Relaxed structures: P-31m Ta2N(10-10) on Pmc21 AlGaN2(100) [wurtzite (11-20)]

1 cell of Ta2N(10-10) on 1 of AlGaN2(100), with [0001] along [001]; the film is strained by +3.3% and +2.9% in the plane and −2.8% along its normal. The learned potential PET-MAD placed the film on the substrate, for up to three pairs of terminations. DFT then relaxed up to 6 Å on each side of the interface, with the rest of the substrate held and the rest of the film rigid, and the same atoms of each slab alone.

The strained slab of P-31m Ta2N(10-10) alone (9 N and 18 Ta atoms), relaxed in r2SCAN+rVV10:
27
Lattice="5.0877 0 0 0 5.4351 0 0 0 25.6" pbc="T T F"
N 4.281 0.058 6.963
Ta 0.258 1.767 7.032
Ta 3.216 3.784 7.032
N 1.737 2.776 8.217
Ta 2.935 0.978 8.321
Ta 0.538 4.572 8.321
N 4.281 0.058 9.822
Ta 0.455 1.891 9.797
Ta 3.019 3.66 9.797
Ta 3.015 0.956 11.316
N 4.281 2.776 11.338
Ta 0.46 4.596 11.318
N 1.74 0.057 12.8
Ta 0.503 1.863 12.801
Ta 2.969 3.688 12.802
Ta 3.019 0.954 14.264
N 4.284 2.778 14.265
Ta 0.462 4.596 14.267
N 4.284 0.058 15.769
Ta 0.467 1.89 15.777
Ta 3.011 3.663 15.774
Ta 2.944 0.985 17.247
Ta 0.534 4.558 17.251
N 1.741 2.771 17.363
Ta 0.22 1.795 18.557
Ta 3.264 3.749 18.55
N 4.281 0.058 18.688

The interface (12 Al, 12 Ga, 33 N and 18 Ta atoms), relaxed in r2SCAN+rVV10:
75
Lattice="5.0877 0 0 0 5.4351 0 0 0 44.8" pbc="T T F"
N 0.616 0.947 6.968
N 3.158 4.485 6.968
Ga 2.424 0.736 7.148
Ga 4.968 4.695 7.148
Al 0.004 1.836 8.476
N 3.204 1.845 8.501
N 0.656 3.588 8.502
Al 2.545 3.597 8.475
Ga 2.541 0.906 10.101
N 0.579 0.953 10.078
N 3.122 4.481 10.077
Ga 5.083 4.528 10.102
N 3.194 1.85 11.651
Al 5.086 1.818 11.653
N 0.649 3.585 11.651
Al 2.541 3.617 11.652
N 0.58 0.944 13.22
Ga 2.542 0.915 13.22
N 3.124 4.491 13.22
Ga 5.086 4.52 13.22
Al 0 1.816 14.791
N 3.199 1.854 14.791
N 0.655 3.581 14.791
Al 2.544 3.619 14.791
N 0.58 0.944 16.362
Ga 2.542 0.915 16.362
N 3.124 4.491 16.362
Ga 5.086 4.52 16.362
Al 0 1.816 17.933
N 3.199 1.854 17.933
N 0.655 3.581 17.933
Al 2.544 3.619 17.933
N 0.586 0.941 19.503
Ga 2.544 0.909 19.498
Ga 0 4.521 19.499
N 3.13 4.488 19.504
Al 0.004 1.82 21.078
N 3.203 1.836 21.064
N 0.662 3.586 21.063
Al 2.552 3.601 21.075
N 0.597 0.947 22.647
Ga 2.542 0.881 22.625
Ga 0.01 4.54 22.618
N 3.154 4.472 22.645
N 3.228 1.81 24.146
N 0.705 3.578 24.138
Al 2.596 3.623 24.249
Al 0.079 1.806 24.277
Ta 3.102 0.945 26.007
Ta 0.436 4.438 25.985
N 4.356 2.694 26.221
Ta 2.99 3.612 27.432
N 1.765 5.408 27.444
Ta 0.576 1.775 27.462
Ta 3.043 0.877 28.98
N 4.322 2.692 28.971
Ta 0.512 4.501 28.978
Ta 0.5 1.787 30.48
Ta 3.051 3.58 30.475
N 4.321 5.398 30.478
Ta 3.008 0.875 31.956
N 1.779 2.679 31.953
Ta 0.542 4.485 31.955
Ta 0.5 1.783 33.421
Ta 3.058 3.576 33.417
N 4.323 5.4 33.418
Ta 3.05 0.851 34.927
N 4.323 2.68 34.922
Ta 0.506 4.512 34.93
Ta 0.573 1.745 36.405
Ta 2.983 3.607 36.401
N 1.78 5.394 36.516
Ta 3.303 0.936 37.704
Ta 0.259 4.418 37.71
N 4.32 2.681 37.841
